Relaxed structures: R-3m RbYS2(10-14) on Pm-3m BaSnO3(110)

2 cells of RbYS2(10-14) on 3 of BaSnO3(110), with [1-210] along [001]; the film is strained by +1.9% and −2.1% in the plane and +0.4% along its normal. The learned potential PET-MAD placed the film on the substrate, for up to three pairs of terminations. DFT then relaxed up to 6 Å on each side of the interface, with the rest of the substrate held and the rest of the film rigid, and the same atoms of each slab alone.

The interface (21 Ba, 63 O, 14 Rb, 28 S, 21 Sn and 14 Y atoms), relaxed in r2SCAN+rVV10:
161
Lattice="4.1233 0 0 0 17.4936 0 0 0 53.76" pbc="T T F"
O 2.063 4.47 6.641
O 2.063 10.302 6.641
O 2.063 16.133 6.641
Ba 0.001 5.684 7.65
Ba 0.001 11.515 7.65
Ba 0.001 17.346 7.65
O 0.001 2.621 7.793
O 0.001 8.452 7.793
O 0.001 14.284 7.793
Sn 2.063 2.974 7.89
Sn 2.063 8.805 7.89
Sn 2.063 14.636 7.89
O 2.062 1.304 9.089
O 2.062 7.136 9.089
O 2.062 12.967 9.089
O 2.058 4.23 9.461
O 2.058 10.061 9.461
O 2.058 15.892 9.461
O 4.123 0.017 10.72
Sn 2.061 5.826 10.725
O 4.123 5.848 10.72
Sn 2.061 11.657 10.725
O 4.123 11.679 10.72
Sn 2.061 17.488 10.725
Ba 4.121 2.889 10.771
Ba 4.121 8.72 10.771
Ba 4.121 14.551 10.771
O 2.062 1.458 12.193
O 2.062 4.373 12.193
O 2.062 7.289 12.193
O 2.062 10.205 12.193
O 2.062 13.12 12.193
O 2.062 16.036 12.193
Ba 0 0 13.651
O 0 2.916 13.651
Sn 2.062 2.916 13.651
Ba 0 5.831 13.651
O 0 8.747 13.651
Sn 2.062 8.747 13.651
Ba 0 11.662 13.651
O 0 14.578 13.651
Sn 2.062 14.578 13.651
O 2.062 1.458 15.109
O 2.062 4.373 15.109
O 2.062 7.289 15.109
O 2.062 10.205 15.109
O 2.062 13.12 15.109
O 2.062 16.036 15.109
O 0 0 16.567
Sn 2.062 0 16.567
Ba 0 2.916 16.567
O 0 5.831 16.567
Sn 2.062 5.831 16.567
Ba 0 8.747 16.567
O 0 11.662 16.567
Sn 2.062 11.662 16.567
Ba 0 14.578 16.567
O 2.062 1.458 18.025
O 2.062 4.373 18.025
O 2.062 7.289 18.025
O 2.062 10.205 18.025
O 2.062 13.12 18.025
O 2.062 16.036 18.025
Ba 0 0 19.482
O 0 2.916 19.482
Sn 2.062 2.916 19.482
Ba 0 5.831 19.482
O 0 8.747 19.482
Sn 2.062 8.747 19.482
Ba 0 11.662 19.482
O 0 14.578 19.482
Sn 2.062 14.578 19.482
O 2.062 1.458 20.94
O 2.062 4.373 20.94
O 2.062 7.289 20.94
O 2.062 10.205 20.94
O 2.062 13.12 20.94
O 2.062 16.036 20.94
O 0 5.872 22.341
Ba 0 8.723 22.314
Sn 2.062 0.002 22.403
Ba 0 2.921 22.361
Sn 2.062 5.802 22.388
O 0 11.706 22.4
Sn 2.062 11.685 22.441
Ba 0 14.558 22.402
O 0 17.481 22.396
O 2.062 4.231 23.636
O 2.062 15.921 23.735
O 2.062 10.168 23.776
O 2.062 1.308 24.02
O 2.062 7.08 23.986
O 2.062 12.993 24.134
O 0 2.811 25.092
O 0 8.566 25.093
Sn 2.062 8.692 25.12
Sn 2.062 2.994 25.217
Sn 2.062 14.696 25.322
Ba 0 0.004 25.378
O 0 14.345 25.443
Ba 0 5.743 25.576
Ba 0 11.398 25.638
O 2.062 4.501 26.445
O 2.062 16.224 26.606
O 2.062 9.83 26.677
S 0.001 1.494 28.149
Y 2.063 17.2 28.72
S 0.002 7.114 28.809
Y 2.063 9.095 28.8
S 0.001 10.887 28.822
Rb 2.06 4.204 28.997
Rb 2.063 13.239 28.99
S 0.001 15.519 29.204
S 2.063 0.135 31.499
S 2.064 8.866 31.577
Rb 0.002 2.628 31.767
Y 0.002 7.066 31.752
Rb 0.002 11.414 31.945
Y 0.002 15.793 31.862
S 2.064 5.216 32.048
S 2.064 13.957 32.118
S 0.003 7.133 34.584
S 0.003 15.88 34.584
Rb 2.064 0.918 34.822
Y 2.063 5.292 34.82
Rb 2.064 9.664 34.822
Y 2.063 14.039 34.82
S 0.001 3.45 35.06
S 0.001 12.197 35.06
S 2.064 5.339 37.584
S 2.064 14.085 37.584
Y 0.002 3.498 37.82
Rb 0.002 7.87 37.822
Y 0.002 12.244 37.82
Rb 0.002 16.617 37.822
S 2.062 1.655 38.059
S 2.062 10.402 38.059
S 0.003 3.544 40.584
S 0.003 12.291 40.584
Y 2.063 1.703 40.819
Rb 2.064 6.076 40.822
Y 2.063 10.45 40.819
Rb 2.064 14.822 40.822
S 0.001 8.608 41.059
S 0.001 17.355 41.059
S 2.064 1.763 43.6
S 2.064 10.51 43.6
Rb 0.004 4.256 43.841
Y 0.001 8.704 43.828
Rb 0.004 13.003 43.841
Y 0.001 17.451 43.828
S 2.062 6.823 43.955
S 2.062 15.57 43.955
Y 2.061 6.742 46.586
S 0.003 8.63 46.581
Y 2.061 15.488 46.586
S 0.003 17.377 46.581
S 0.002 5.053 47.029
S 0.002 13.8 47.029
Rb 2.067 2.437 47.082
Rb 2.067 11.184 47.082

The strained slab of R-3m RbYS2(10-14) alone (14 Rb, 28 S and 14 Y atoms), relaxed in r2SCAN+rVV10:
56
Lattice="4.1233 0 0 0 17.4936 0 0 0 32" pbc="T T F"
Rb 2.07 4.546 6.741
Rb 2.071 13.293 6.742
S 0.007 1.926 6.797
S 0.007 10.673 6.797
Y 2.068 0.232 7.24
S 0.007 7.098 7.242
Y 2.068 8.978 7.239
S 0.007 15.845 7.242
S 2.069 0.16 9.867
S 2.068 8.907 9.866
Rb 0.008 2.728 9.995
Y 0.007 7.029 9.999
Rb 0.008 11.475 9.994
Y 0.007 15.776 9.999
S 2.068 5.225 10.218
S 2.069 13.972 10.218
S 0.007 7.126 12.764
S 0.007 15.872 12.764
Rb 2.068 0.91 13.002
Y 2.068 5.285 13
Rb 2.068 9.657 13.002
Y 2.068 14.031 13
S 0.005 3.442 13.239
S 0.005 12.189 13.239
S 2.069 5.331 15.764
S 2.069 14.078 15.764
Y 0.006 3.49 15.999
Rb 0.006 7.862 16.001
Y 0.006 12.237 15.999
Rb 0.006 16.609 16.001
S 2.067 1.648 16.239
S 2.067 10.395 16.239
S 0.007 3.537 18.763
S 0.007 12.284 18.763
Y 2.068 1.696 18.999
Rb 2.068 6.068 19.001
Y 2.068 10.443 18.999
Rb 2.068 14.815 19.001
S 0.005 8.6 19.239
S 0.005 17.347 19.239
S 2.069 1.756 21.779
S 2.069 10.502 21.779
Rb 0.009 4.249 22.02
Y 0.006 8.696 22.008
Rb 0.009 12.995 22.02
Y 0.006 17.443 22.008
S 2.066 6.815 22.134
S 2.066 15.562 22.134
Y 2.066 6.734 24.765
S 0.007 8.623 24.76
Y 2.066 15.481 24.765
S 0.007 17.369 24.76
S 0.006 5.046 25.209
S 0.006 13.793 25.209
Rb 2.072 2.429 25.262
Rb 2.072 11.176 25.262
